Relaxed surfaces of Zr5Ir3 (P6122)

Miller indices refer to the conventional cell with roughly a = 7.9 Å, c = 17.2 Å. A slab's termination, or an adsorbate's site, needn't be the most stable one. Unless it was free, the lattice is the bulk crystal's, which may come from another functional.

A (0001) slab (18 Ir and 30 Zr atoms), relaxed in r2SCAN with the first 22 atoms held:
48
Lattice="7.946 0 0 -3.973 6.8815 0 0 0 31.1279" pbc="T T F"
Ir -1.515 2.624 11.788
Zr -2.971 5.146 11.788
Zr 2.116 6.82 11.913
Ir -0.752 6.729 12.193
Zr 3.84 2.371 13.217
Zr 0.511 4.293 13.217
Ir -2.231 4.168 14.241
Zr -0.876 1.639 14.521
Zr 2.004 0 14.647
Ir 4.916 0 14.647
Zr 3.097 5.242 14.772
Ir 1.742 2.714 15.052
Zr 4.484 2.589 16.076
Zr -0.133 4.511 16.076
Ir 3.221 0.152 17.1
Zr 6.089 0.061 17.38
Zr 1.002 1.735 17.505
Ir 2.458 4.257 17.505
Zr -2.991 5.303 17.63
Ir -1.479 2.866 17.911
Zr 3.973 2.14 18.934
Zr 0 5.178 18.934
Zr 4.006 2.27 7.504
Zr 0.048 4.386 7.507
Ir 0.764 6.777 8.622
Ir 1.699 2.671 8.926
Zr -1.995 6.79 8.911
Ir -2.282 4.026 8.965
Zr 3.01 5.079 9.049
Zr -0.966 1.701 9.167
Zr 4.027 1.848 10.361
Zr 0.018 4.772 10.362
Ir 2.498 4.029 11.435
Zr 1.009 1.537 11.713
Ir 1.554 2.858 20.113
Ir -2.389 4.312 20.304
Zr 2.988 5.262 20.314
Zr 1.871 0.141 20.437
Zr -0.964 1.806 20.362
Ir 4.813 0.159 20.633
Zr 3.879 2.487 21.895
Zr -0.04 4.693 21.9
Ir 2.96 0.152 22.927
Ir -1.573 2.762 22.858
Ir 2.41 4.411 22.893
Zr 5.905 0.139 23.143
Zr 0.962 1.889 23.065
Zr -2.992 5.269 23.061

A (0001) slab (36 Ir and 60 Zr atoms), relaxed in r2SCAN with the first 52 atoms held:
96
Lattice="7.946 0 0 0 13.7629 0 0 0 32.1516" pbc="T T F"
Ir 3.03 0 11.788
Zr 5.942 0 11.788
Zr 1.969 6.881 11.788
Ir 7.003 6.881 11.788
Zr 0.876 1.639 11.913
Zr 4.849 8.521 11.913
Ir 2.231 4.168 12.193
Ir 6.204 11.049 12.193
Zr 4.106 2.371 13.217
Zr 7.435 4.293 13.217
Zr 0.133 9.252 13.217
Zr 3.462 11.174 13.217
Ir 0.752 6.729 14.241
Ir 4.725 13.611 14.241
Zr 5.83 6.82 14.521
Zr 1.857 13.702 14.521
Ir 1.515 2.624 14.647
Zr 2.971 5.146 14.647
Ir 5.488 9.506 14.647
Zr 6.944 12.028 14.647
Zr 6.964 1.578 14.772
Zr 2.991 8.46 14.772
Ir 5.452 4.016 15.052
Ir 1.479 10.897 15.052
Zr 3.973 1.704 16.076
Zr 0 4.741 16.076
Zr 0 8.585 16.076
Zr 3.973 11.623 16.076
Ir 2.494 4.016 17.1
Ir 6.467 10.897 17.1
Zr 0.982 1.578 17.38
Zr 4.955 8.46 17.38
Ir 6.431 2.624 17.505
Zr 4.975 5.146 17.505
Ir 2.458 9.506 17.505
Zr 1.002 12.028 17.505
Zr 2.116 6.82 17.63
Zr 6.089 13.702 17.63
Ir 7.194 6.729 17.911
Ir 3.221 13.611 17.911
Zr 3.84 2.371 18.934
Zr 0.511 4.293 18.934
Zr 7.813 9.252 18.934
Zr 4.484 11.174 18.934
Ir 5.715 4.168 19.958
Ir 1.742 11.049 19.958
Zr 7.07 1.639 20.239
Zr 3.097 8.521 20.239
Zr 2.004 0 20.364
Ir 4.916 0 20.364
Ir 0.943 6.881 20.364
Zr 5.977 6.881 20.364
Zr 0.014 9.274 7.507
Zr 3.793 11.48 7.468
Ir 5.49 9.733 8.571
Ir 1.503 10.982 8.915
Zr 6.759 1.737 8.987
Zr 2.958 8.615 9.032
Zr 6.879 12.122 8.96
Zr 2.782 5.182 9.086
Zr 5.89 6.974 9.087
Ir 4.714 13.657 9.111
Zr 1.919 13.671 9.182
Ir 5.312 4.325 9.257
Ir 0.725 7.1 9.276
Ir 1.341 2.635 9.35
Zr 3.762 2.304 10.217
Zr 7.834 4.659 10.223
Zr 7.508 9.373 10.381
Zr 4.1 11.371 10.368
Ir 2.253 9.584 11.421
Ir 6.231 2.672 11.488
Zr 4.773 5.219 11.722
Zr 0.821 12.114 11.737
Zr 3.152 5.233 20.414
Zr 7.147 12.101 20.43
Ir 1.72 2.703 20.731
Ir 5.688 9.553 20.664
Zr 4.411 2.491 21.771
Zr 7.819 4.49 21.784
Zr 0.211 9.186 21.935
Zr 4.085 11.54 21.929
Ir 2.632 9.516 22.802
Ir 3.248 0.218 22.875
Ir 6.607 11.206 22.895
Zr 2.054 6.79 22.969
Ir 7.205 6.775 23.041
Zr 6.029 0.093 23.065
Zr 1.015 1.734 23.12
Zr 1.191 12.063 23.065
Ir 2.47 4.101 23.236
Zr 5.04 5.24 23.192
Zr 5.16 8.618 23.164
Ir 6.429 2.851 23.58
Zr 3.959 2.392 24.644
Zr 0.18 4.599 24.684

A (10-10) slab (36 Ir and 60 Zr atoms), relaxed in r2SCAN with the first 37 atoms held:
96
Lattice="7.946 0 0 0 17.1516 0 0 0 27.3369" pbc="T T F"
Ir 6.467 8.981 11.668
Ir 1.479 11.029 11.668
Ir 1.742 6.123 11.82
Ir 6.204 13.887 11.82
Ir 1.515 0 11.909
Ir 6.431 2.859 11.909
Zr 4.484 7.147 11.945
Zr 3.462 12.864 11.945
Zr 3.84 4.288 12.163
Zr 4.106 15.722 12.163
Zr 3.973 10.005 12.394
Zr 3.973 1.429 12.83
Zr 1.002 8.576 12.798
Zr 6.944 11.434 12.798
Zr 7.07 5.592 12.894
Zr 0.876 14.418 12.894
Zr 6.964 0.125 12.955
Zr 0.982 2.733 12.955
Ir 3.221 8.17 14.381
Ir 4.725 11.84 14.381
Zr 2.004 5.717 14.534
Ir 4.916 5.717 14.534
Zr 6.089 8.451 14.472
Zr 1.857 11.56 14.472
Ir 3.03 14.293 14.534
Zr 5.942 14.293 14.534
Zr 6.089 2.984 14.595
Zr 1.857 17.026 14.595
Ir 3.221 3.264 14.686
Ir 4.725 16.746 14.686
Zr 0.982 8.701 16.112
Zr 6.964 11.309 16.112
Zr 7.07 5.842 16.173
Zr 3.973 10.005 16.237
Zr 0.876 14.168 16.173
Zr 6.944 0 16.269
Zr 1.002 2.859 16.269
Zr 6.354 5.464 7.749
Zr 1.869 8.197 7.66
Ir 7.158 8.188 7.679
Ir 0.788 11.823 7.679
Zr 6.077 11.813 7.66
Zr 1.593 14.546 7.749
Zr 6.037 0.023 7.757
Ir 0.697 0.064 7.828
Zr 1.909 2.836 7.757
Ir 7.249 2.794 7.828
Ir 1.047 5.504 7.824
Ir 6.899 14.506 7.824
Zr 4.975 8.734 9.181
Zr 2.971 11.276 9.181
Zr 3.168 5.814 9.312
Zr 4.778 14.196 9.312
Zr 5.079 2.867 9.39
Zr 0 10.005 9.446
Zr 2.867 17.143 9.39
Zr 0 1.429 10.032
Zr 7.771 7.145 10.065
Zr 0.175 12.866 10.065
Zr 0.506 4.312 10.21
Ir 2.469 8.552 10.165
Ir 5.477 11.459 10.165
Zr 7.44 15.698 10.21
Ir 5.704 5.346 10.319
Ir 2.242 14.664 10.319
Ir 5.405 0.403 10.434
Ir 2.541 2.456 10.434
Zr 3.973 1.429 16.625
Zr 3.814 7.147 16.887
Zr 4.132 12.864 16.887
Zr 4.411 4.318 17.016
Zr 3.535 15.692 17.016
Ir 6.434 8.562 17.239
Ir 1.512 11.448 17.239
Ir 1.534 0.303 17.396
Ir 6.412 2.555 17.396
Ir 1.668 5.355 17.356
Ir 6.278 14.655 17.356
Ir 2.478 8.989 18.582
Ir 5.468 11.021 18.582
Ir 5.619 6.094 18.742
Ir 2.327 13.916 18.742
Ir 5.463 0.017 18.779
Ir 2.483 2.842 18.779
Zr 0.485 7.151 18.827
Zr 7.461 12.86 18.827
Zr 7.645 4.3 19.014
Zr 0 10.005 19.005
Zr 0.301 15.71 19.014
Zr 0 1.429 19.38
Zr 4.931 8.551 19.526
Zr 3.015 11.459 19.526
Zr 3.134 5.42 19.619
Zr 4.812 14.59 19.619
Zr 3.009 0.212 19.66
Zr 4.937 2.646 19.66

A (10-11) slab (36 Ir and 60 Zr atoms), relaxed in r2SCAN with the first 37 atoms held:
96
Lattice="7.946 0 0 3.973 18.4806 0 0 0 27.7305" pbc="T T F"
Ir 5.452 8.74 11.637
Zr 4.975 6.043 11.773
Ir 6.204 12.631 11.795
Zr 6.944 15.272 11.8
Zr 7.946 7.52 11.929
Zr 3.462 13.628 12.06
Ir 0.943 2.744 12.319
Zr 5.977 2.744 12.319
Zr 7.435 10.34 12.577
Zr 3.973 16.448 12.708
Zr 2.971 8.696 12.837
Ir 10.177 11.337 12.843
Zr 8.948 17.925 12.865
Ir 9.425 15.228 13
Ir 7.194 5.077 13.091
Zr 2.116 5.303 13.28
Zr 8.079 12.912 13.844
Ir 6.467 17.128 13.763
Zr 3.097 2.25 13.887
Zr 4.849 11.429 14.037
Ir 5.488 14.333 14.141
Zr 0.511 0.453 14.189
Zr 5.83 8.189 14.438
Ir 8.698 8.483 14.457
Ir 5.715 1.357 14.686
Zr 4.955 4.925 14.894
Zr 7.813 3.187 15.051
Zr 10.937 14.06 15.158
Ir 10.404 16.986 15.205
Zr 7.946 6.089 15.497
Ir 7.003 10.703 15.512
Zr 9.915 10.703 15.512
Zr 7.946 15.317 15.527
Ir 2.458 4.42 15.819
Zr 2.991 7.346 15.866
Zr 7.813 18.218 15.973
Zr 4.955 16.48 16.13
Zr 4.063 2.644 7.716
Zr 7.085 4.933 7.702
Zr 9.04 14.333 7.859
Ir 9.366 17.164 8.108
Ir 1.66 3.947 8.347
Ir 4.755 11.031 8.283
Zr 10.065 11.039 8.268
Zr 3.647 5.604 8.711
Zr 8.915 7.627 8.741
Ir 2.359 1.007 8.933
Zr 6.958 16.678 8.893
Zr 3.917 17.675 9.059
Zr 4.211 8.493 9.176
Zr 5.978 13.343 9.157
Ir 3.013 13.442 9.247
Ir 6.448 6.815 9.441
Zr 6.962 10.039 9.447
Zr 7.893 2.221 9.487
Ir 5.554 3.837 9.515
Zr 4.965 0.628 9.868
Ir 4.774 15.525 10.148
Ir 9.468 9.679 10.412
Zr 9.761 15.878 10.358
Zr 8.32 4.968 10.508
Zr 8.783 12.625 10.625
Zr 3.022 3.216 10.729
Ir 2.465 6.812 10.838
Zr 4.155 11.034 10.813
Zr 2.075 0.144 11.373
Ir 7.195 0.378 11.457
Ir 1.725 1.538 16.389
Ir 8.696 12.934 16.595
Zr 5.879 13.157 16.562
Zr 4.437 2.484 16.814
Ir 5.489 6.977 16.909
Zr 4.876 9.937 17.004
Zr 7.105 0.679 17.096
Zr 8.116 8.573 17.183
Ir 6.502 4.258 17.487
Ir 1.458 6.191 17.924
Zr 10.026 16.244 17.873
Ir 7.099 16.356 17.945
Zr 2.967 12.743 18.143
Zr 1.082 3.486 18.172
Zr 3.973 5.076 18.194
Ir 2.31 10.14 18.216
Ir 4.878 0.238 18.443
Zr 2.074 0.222 18.681
Zr 7.53 11.04 18.658
Zr 3.256 7.918 19.011
Zr 7.984 14.15 18.981
Zr 4.898 15.241 19.045
Zr 7.073 6.304 19.104
Ir 5.975 8.82 19.112
Ir 5.594 12.716 19.205
Ir 3.419 2.606 19.268
Zr 5.959 2.505 19.514
Ir 10.454 14.575 19.896
Zr 4.445 10.602 20.137

A (10-12) slab (36 Ir and 60 Zr atoms), relaxed in r2SCAN with the first 36 atoms held:
96
Lattice="7.946 0 0 0 21.9908 0 0 0 25.6143" pbc="T T F"
Zr 0 4.836 11.138
Zr 4.106 8.549 11.078
Ir 5.452 6.089 11.213
Zr 0.511 19.408 11.248
Zr 0.876 10.024 11.324
Ir 7.194 2.161 11.54
Zr 3.973 15.559 11.478
Zr 3.097 21.215 11.48
Ir 6.431 17.249 11.655
Zr 2.116 2.322 11.787
Ir 4.725 12.966 11.777
Zr 1.857 13.241 11.882
Ir 5.715 20.129 11.986
Zr 2.971 5.697 12.348
Zr 0.982 16.497 12.393
Ir 6.204 9.766 12.494
Zr 7.435 7.346 12.577
Zr 3.84 18.205 12.747
Zr 7.813 21.774 12.867
Zr 3.462 10.642 13.037
Ir 2.231 8.223 13.12
Zr 4.955 1.492 13.222
Zr 6.944 12.291 13.266
Ir 1.742 19.851 13.628
Zr 5.83 4.747 13.732
Ir 0.752 5.023 13.837
Zr 6.089 15.666 13.828
Ir 2.458 0.74 13.959
Zr 0 2.43 14.136
Ir 3.221 15.828 14.074
Zr 7.07 18.765 14.134
Zr 4.849 7.965 14.291
Ir 1.479 11.9 14.402
Zr 4.484 20.571 14.366
Zr 0.133 9.44 14.536
Zr 3.973 13.153 14.476
Zr 4.764 3.641 7.451
Zr 6.933 14.849 7.577
Ir 5.531 1.305 7.893
Ir 6.434 12.458 8.007
Zr 3.018 16.331 8.059
Zr 0.957 5.743 8.174
Zr 2.154 9.198 8.561
Ir 4.744 9.207 8.621
Zr 1.961 20.113 8.628
Ir 6.444 5.114 8.751
Zr 7.746 2.638 8.9
Ir 7.367 20.025 8.89
Zr 3.109 1.351 8.953
Zr 3.993 6.362 8.981
Zr 0.93 12.484 8.983
Zr 4.205 13.48 9.121
Ir 5.388 16.12 9.127
Ir 2.547 3.913 9.238
Zr 7.912 17.318 9.203
Zr 6.898 7.917 9.428
Zr 5.063 18.838 9.68
Ir 1.488 15.036 9.789
Ir 0.984 0.217 10.129
Ir 3.001 11.227 10.14
Ir 2.533 17.853 10.08
Zr 6.008 0.128 10.156
Zr 6.015 11.104 10.198
Ir 1.502 7.373 10.298
Zr 5.001 3.465 10.588
Zr 6.93 14.444 10.756
Zr 2.957 3.545 14.858
Zr 1.028 14.524 15.027
Ir 5.475 10.616 15.317
Zr 2.042 6.885 15.416
Ir 6.506 0.136 15.534
Ir 6.974 6.762 15.475
Ir 4.957 17.772 15.485
Zr 2.035 17.861 15.459
Ir 5.461 2.953 15.825
Zr 1.09 21.142 15.935
Zr 2.925 10.072 16.186
Zr 3.939 0.671 16.412
Ir 6.52 14.076 16.376
Ir 1.415 1.869 16.488
Zr 0.232 4.509 16.494
Zr 4.903 5.505 16.631
Zr 0.02 11.627 16.633
Zr 3.773 15.351 16.715
Zr 7.082 16.638 16.662
Ir 3.394 19.954 16.724
Ir 2.471 12.874 16.863
Ir 0.771 8.782 16.993
Zr 5.934 19.866 16.987
Zr 6.127 8.791 17.054
Zr 4.93 12.246 17.441
Zr 6.991 1.658 17.556
Ir 2.461 5.531 17.607
Ir 1.558 16.683 17.721
Zr 2.96 3.14 18.038
Zr 0.791 14.348 18.163

A (11-20) slab (54 Ir and 90 Zr atoms), relaxed in r2SCAN:
144
Lattice="13.7629 0 0 0 17.1516 0 0 0 26.919" pbc="T T F"
Zr 9.143 4.83 7.749
Zr 5.123 4.107 7.793
Zr 4.482 7.176 7.901
Zr 9.294 10.142 7.935
Zr 9.394 1.114 7.968
Zr 4.291 16.006 8.071
Ir 6.952 11.016 8.444
Ir 6.827 5.925 8.513
Zr 11.98 8.072 8.48
Zr 1.725 8.89 8.531
Zr 1.898 2.865 8.6
Zr 12.14 3.017 8.611
Zr 1.632 14.007 8.572
Zr 11.837 14.386 8.588
Ir 6.853 0.011 8.669
Ir 2.894 5.332 8.935
Ir 11.216 5.569 9.128
Ir 10.917 11.869 9.051
Ir 2.519 11.473 9.218
Ir 2.764 0.468 9.343
Ir 11.028 16.804 9.282
Zr 0.162 5.779 9.37
Zr 13.629 11.245 9.381
Zr 0.019 0.008 9.502
Zr 6.857 14.516 9.465
Ir 9.554 8.046 9.555
Zr 6.904 8.647 9.554
Zr 7.068 2.703 9.669
Ir 9.689 3.089 9.655
Ir 4.182 8.984 9.737
Ir 4.118 14.03 9.721
Ir 4.276 2.884 9.977
Ir 9.521 14.387 10.058
Ir 13.739 8.518 10.406
Zr 5.118 11.514 10.391
Zr 8.462 11.757 10.442
Ir 13.651 14.671 10.503
Ir 0.182 2.485 10.576
Zr 5.269 5.545 10.612
Zr 8.587 5.648 10.648
Zr 5.245 0.154 10.669
Zr 8.549 17.038 10.662
Zr 11.064 9.959 10.86
Zr 2.597 7.129 10.957
Zr 2.443 15.712 11.211
Zr 11.407 1.431 11.353
Zr 1.748 12.807 11.438
Zr 2.145 4.292 11.53
Zr 11.991 4.295 11.517
Zr 11.658 12.831 11.467
Zr 11.378 7.133 11.649
Zr 2.376 9.98 11.648
Zr 11.214 15.728 11.9
Zr 2.554 1.423 11.981
Ir 0.137 6.103 12.226
Ir 13.584 10.981 12.196
Ir 13.76 0.009 12.353
Zr 5.234 8.441 12.373
Zr 8.519 8.688 12.37
Zr 8.416 14.204 12.44
Zr 5.159 14.259 12.366
Zr 8.657 2.886 12.476
Zr 5.328 2.969 12.498
Ir 4.052 11.802 12.921
Ir 9.517 11.427 13.002
Ir 9.742 5.374 13.052
Ir 4.227 5.695 13.098
Ir 4.157 16.699 13.217
Ir 9.612 0.445 13.255
Zr 6.843 11.293 13.33
Zr 0.009 8.547 13.401
Zr 0.004 14.455 13.449
Zr 6.877 5.88 13.47
Zr 6.873 17.123 13.518
Zr 0.039 2.717 13.589
Ir 2.725 8.124 13.702
Ir 11.033 9.021 13.664
Ir 2.655 14.271 13.821
Ir 11.127 2.851 13.917
Ir 10.902 13.95 13.867
Ir 2.829 3.226 13.998
Zr 1.554 11.545 14.421
Zr 11.988 11.462 14.443
Zr 12.126 0.112 14.549
Zr 12.229 5.628 14.479
Zr 1.647 17.017 14.546
Zr 1.723 5.683 14.553
Ir 6.884 8.585 14.566
Ir 7.061 2.405 14.723
Ir 6.745 14.679 14.693
Zr 4.327 9.999 14.938
Zr 9.431 7.152 15.019
Zr 4.505 1.404 15.271
Zr 9.266 15.708 15.27
Zr 4.736 12.868 15.389
Zr 8.653 12.871 15.402
Zr 5.133 4.231 15.481
Zr 8.986 4.255 15.452
Zr 9.237 10.007 15.566
Zr 4.438 7.136 15.708
Zr 4.284 15.705 15.962
Zr 9.581 1.383 16.059
Zr 1.636 8.729 16.25
Zr 12.095 8.462 16.257
Ir 6.7 11.061 16.343
Zr 1.613 14.121 16.307
Zr 12.057 14.223 16.271
Ir 6.994 6.095 16.416
Zr 1.764 2.938 16.528
Zr 12.182 3.181 16.477
Ir 6.906 17.094 16.513
Ir 11.123 5.811 16.861
Ir 2.605 11.46 16.942
Ir 2.7 0.408 17.182
Ir 2.764 5.455 17.198
Zr 13.576 11.279 17.25
Ir 10.955 11.665 17.264
Zr 13.74 0.071 17.365
Zr 6.862 8.584 17.417
Ir 11.09 16.622 17.364
Zr 7.016 2.669 17.538
Zr 0.024 5.94 17.454
Zr 6.719 14.355 17.549
Ir 9.616 8.228 17.637
Ir 4.117 9.044 17.576
Ir 4.363 2.898 17.701
Ir 9.429 14.144 17.791
Ir 9.728 3.294 17.868
Ir 3.987 13.908 17.984
Ir 0.029 8.587 18.25
Zr 5.249 5.431 18.347
Zr 8.807 5.811 18.331
Zr 4.983 11.441 18.319
Zr 8.504 11.592 18.308
Zr 5.157 0.314 18.388
Ir 0.055 14.501 18.406
Zr 8.664 16.648 18.439
Ir 13.692 2.44 18.475
Zr 2.59 7.43 18.848
Zr 11.351 1.567 18.985
Zr 11.25 9.69 18.951
Zr 2.4 15.752 19.018
Zr 1.759 12.683 19.127
Zr 11.501 13.405 19.17

A (11-22) slab (54 Ir and 90 Zr atoms), relaxed in r2SCAN:
144
Lattice="13.7629 0 0 0 18.9029 0 0 0 25.8753" pbc="T T F"
Ir 2.598 4.741 7.912
Ir 0.095 0.641 8.004
Zr 1.792 10.997 8.043
Zr 13.739 4.515 8.112
Ir 11.122 4.59 8.093
Zr 4.581 8.91 8.086
Zr 12.007 11.135 8.128
Zr 11.573 18.065 8.136
Zr 0.046 14.029 8.308
Zr 12.061 7.21 8.434
Zr 9.36 8.827 8.384
Ir 0.082 16.76 8.549
Zr 2.608 17.985 8.518
Zr 1.709 7.405 8.585
Ir 11.235 13.657 8.631
Ir 2.655 13.58 8.74
Zr 1.979 2.167 9.05
Zr 8.533 4.041 9.141
Zr 5.031 4.19 9.09
Zr 4.93 11.674 9.114
Zr 8.624 11.669 9.101
Ir 4.115 15.86 9.051
Zr 11.93 2.125 9.155
Ir 6.879 9.695 9.236
Zr 6.87 16.329 9.371
Ir 9.634 16.751 9.357
Ir 9.497 6.505 9.516
Zr 6.877 6.984 9.517
Ir 6.72 13.603 9.475
Zr 8.741 0.41 9.682
Ir 4.17 6.905 9.72
Zr 5.238 0.786 9.754
Ir 2.751 9.657 9.983
Ir 10.947 10.054 10.18
Ir 13.712 6.519 10.311
Zr 13.714 9.49 10.328
Zr 2.292 4.813 10.426
Zr 9.165 14.228 10.445
Zr 1.655 15.807 10.409
Zr 12.083 15.949 10.364
Zr 0.069 18.847 10.532
Ir 13.759 3.341 10.716
Zr 11.35 4.698 10.682
Zr 1.585 12.432 10.777
Ir 2.83 0.211 10.909
Zr 12.047 12.611 10.859
Zr 4.399 13.98 10.943
Ir 11.1 18.831 10.864
Ir 9.652 2.535 11.053
Ir 4.199 2.844 11.188
Zr 11.177 7.611 11.408
Zr 5.174 9.12 11.41
Zr 4.455 16.961 11.441
Ir 6.917 18.21 11.364
Zr 8.523 9.271 11.491
Zr 6.889 2.88 11.696
Zr 6.862 12.184 11.795
Zr 5.206 5.621 11.943
Zr 2.438 7.36 11.945
Ir 4.07 11.499 11.956
Ir 9.536 11.9 12.048
Ir 6.868 15.288 11.975
Zr 8.513 5.856 12.07
Zr 9.402 16.715 12.07
Ir 11.013 14.523 12.528
Zr 12.118 2.109 12.574
Zr 1.753 2.196 12.605
Ir 13.679 8.032 12.835
Ir 2.754 15.212 12.8
Zr 5.069 0.55 12.938
Zr 8.927 0.55 12.938
Zr 13.744 5.239 12.908
Zr 1.757 10.002 12.938
Zr 11.734 10.002 12.938
Ir 13.679 11.972 13.04
Zr 13.744 14.765 12.967
Ir 2.754 4.792 13.075
Ir 11.013 5.481 13.347
Zr 1.753 17.808 13.271
Zr 12.118 17.894 13.302
Zr 9.402 3.288 13.805
Ir 9.536 8.104 13.827
Zr 8.513 14.147 13.805
Ir 6.868 4.716 13.9
Ir 4.07 8.504 13.919
Zr 2.438 12.644 13.93
Zr 5.206 14.383 13.933
Zr 6.862 7.82 14.081
Zr 6.889 17.124 14.179
Zr 4.455 3.043 14.435
Zr 8.523 10.733 14.385
Ir 6.917 1.794 14.511
Zr 5.174 10.883 14.466
Zr 11.177 12.393 14.468
Ir 4.199 17.159 14.687
Ir 9.652 17.469 14.822
Zr 4.399 6.024 14.932
Ir 2.83 0.89 14.966
Ir 11.1 1.173 15.012
Zr 12.047 7.393 15.016
Zr 1.585 7.571 15.098
Zr 11.35 15.305 15.193
Ir 13.759 16.663 15.159
Zr 0.069 1.157 15.343
Zr 9.165 5.776 15.43
Zr 2.292 15.19 15.45
Zr 12.083 4.055 15.511
Zr 1.655 4.196 15.466
Zr 13.714 10.514 15.547
Ir 13.712 13.485 15.564
Ir 10.947 9.95 15.695
Ir 2.751 10.347 15.892
Zr 5.238 0.315 16.121
Zr 8.741 0.691 16.193
Ir 4.17 13.099 16.155
Ir 6.72 6.401 16.4
Zr 6.877 13.02 16.358
Ir 9.497 13.499 16.36
Ir 9.634 3.253 16.518
Zr 6.87 3.675 16.504
Ir 6.879 10.309 16.64
Zr 8.533 15.963 16.735
Zr 11.93 17.879 16.72
Ir 4.115 4.144 16.824
Zr 4.93 8.33 16.761
Zr 8.624 8.335 16.774
Zr 5.031 15.814 16.786
Zr 1.979 17.837 16.825
Ir 2.655 6.424 17.136
Ir 11.235 6.347 17.244
Ir 0.082 3.244 17.327
Zr 1.709 12.599 17.29
Zr 2.608 2.019 17.358
Zr 12.061 12.794 17.441
Zr 9.36 11.177 17.492
Zr 0.046 5.975 17.568
Zr 11.573 1.939 17.739
Zr 12.007 8.869 17.748
Zr 1.792 9.007 17.832
Zr 4.581 11.094 17.789
Ir 11.122 15.414 17.783
Zr 13.739 15.489 17.764
Ir 0.095 0.46 17.871
Ir 2.598 15.263 17.963
